Relaxed crystal structures

GaWN3 (Cmme), relaxed in r2SCAN:
{"group": "Cmme", "cell": {"a": 9.967, "b": 5.726, "c": 6.187}, "sites": [["Ga", "4a", 0.25, 0, 0], ["W", "4g", 0, 0.25, 0.318], ["N", "4d", 0, 0, 0.5], ["N", "8n", 0.1537, 0.25, 0.1475]]}

Rh3GaAs (P4/nmm), relaxed in r2SCAN:
{"group": "P4/nmm", "origin": 2, "cell": {"a": 4.109, "c": 8.739}, "sites": [["Rh", "2a", 0.75, 0.25, 0], ["Rh", "4f", 0.75, 0.25, 0.3251], ["As", "2c", 0.25, 0.25, 0.1559], ["Ga", "2c", 0.25, 0.25, 0.5135]]}

Rh3GaSb (P4/nmm), relaxed in r2SCAN:
{"group": "P4/nmm", "origin": 2, "cell": {"a": 4.245, "c": 9.04}, "sites": [["Rh", "2a", 0.75, 0.25, 0], ["Rh", "4f", 0.75, 0.25, 0.3378], ["Sb", "2c", 0.25, 0.25, 0.1624], ["Ga", "2c", 0.25, 0.25, 0.5148]]}

Rh3GaTe (P4/nmm), relaxed in r2SCAN:
{"group": "P4/nmm", "origin": 2, "cell": {"a": 4.179, "c": 9.426}, "sites": [["Rh", "2a", 0.75, 0.25, 0], ["Rh", "4f", 0.75, 0.25, 0.3408], ["Te", "2c", 0.25, 0.25, 0.1647], ["Ga", "2c", 0.25, 0.25, 0.5134]]}

Pt3GaSb (P4/nmm), relaxed in r2SCAN:
{"group": "P4/nmm", "origin": 2, "cell": {"a": 3.966, "c": 11.255}, "sites": [["Pt", "2a", 0.75, 0.25, 0], ["Pt", "4f", 0.75, 0.25, 0.3432], ["Sb", "2c", 0.25, 0.25, 0.1654], ["Ga", "2c", 0.25, 0.25, 0.5049]]}

Ir3GaSb (P4/nmm), relaxed in r2SCAN:
{"group": "P4/nmm", "origin": 2, "cell": {"a": 4.266, "c": 9.088}, "sites": [["Ir", "2a", 0.75, 0.25, 0], ["Ir", "4f", 0.75, 0.25, 0.3375], ["Sb", "2c", 0.25, 0.25, 0.162], ["Ga", "2c", 0.25, 0.25, 0.5155]]}

Rh3GaSb (P-6m2), relaxed in r2SCAN:
{"group": "P-6m2", "cell": {"a": 4.164, "c": 5.494}, "sites": [["Rh", "2g", 0, 0, 0.2506], ["Ga", "1c", "1/3", "2/3", 0], ["Rh", "1e", "2/3", "1/3", 0], ["Sb", "1f", "2/3", "1/3", 0.5]]}

Rh3GaSb (P4/nmm), relaxed in r2SCAN:
{"group": "P4/nmm", "origin": 2, "cell": {"a": 4.244, "c": 18.05}, "sites": [["Rh", "2a", 0.75, 0.25, 0], ["Rh", "4f", 0.75, 0.25, 0.1661], ["Rh", "4f", 0.75, 0.25, 0.3366], ["Rh", "2b", 0.75, 0.25, 0.5], ["Sb", "2c", 0.25, 0.25, 0.0827], ["Sb", "2c", 0.25, 0.25, 0.7534], ["Ga", "2c", 0.25, 0.25, 0.411], ["Ga", "2c", 0.25, 0.25, 0.5804]]}

Rh3GaSb (Pnma), relaxed in r2SCAN:
{"group": "Pnma", "cell": {"a": 7.019, "b": 5.514, "c": 8.397}, "sites": [["Rh", "8d", 0.2561, 0.0017, 0.1113], ["Rh", "4c", 0.9118, 0.25, 0.1403], ["Ga", "4c", 0.5606, 0.25, 0.0869], ["Sb", "4c", 0.5936, 0.25, 0.6436]]}

Rh3GaSb (P3m1), relaxed in r2SCAN:
{"group": "P3m1", "cell": {"a": 4.235, "c": 5.292}, "sites": [["Rh", "1a", 0, 0, 0], ["Rh", "1b", "1/3", "2/3", 0.3353], ["Rh", "1c", "2/3", "1/3", 0.6919], ["Ga", "1b", "1/3", "2/3", 0.8001], ["Sb", "1c", "2/3", "1/3", 0.2017]]}
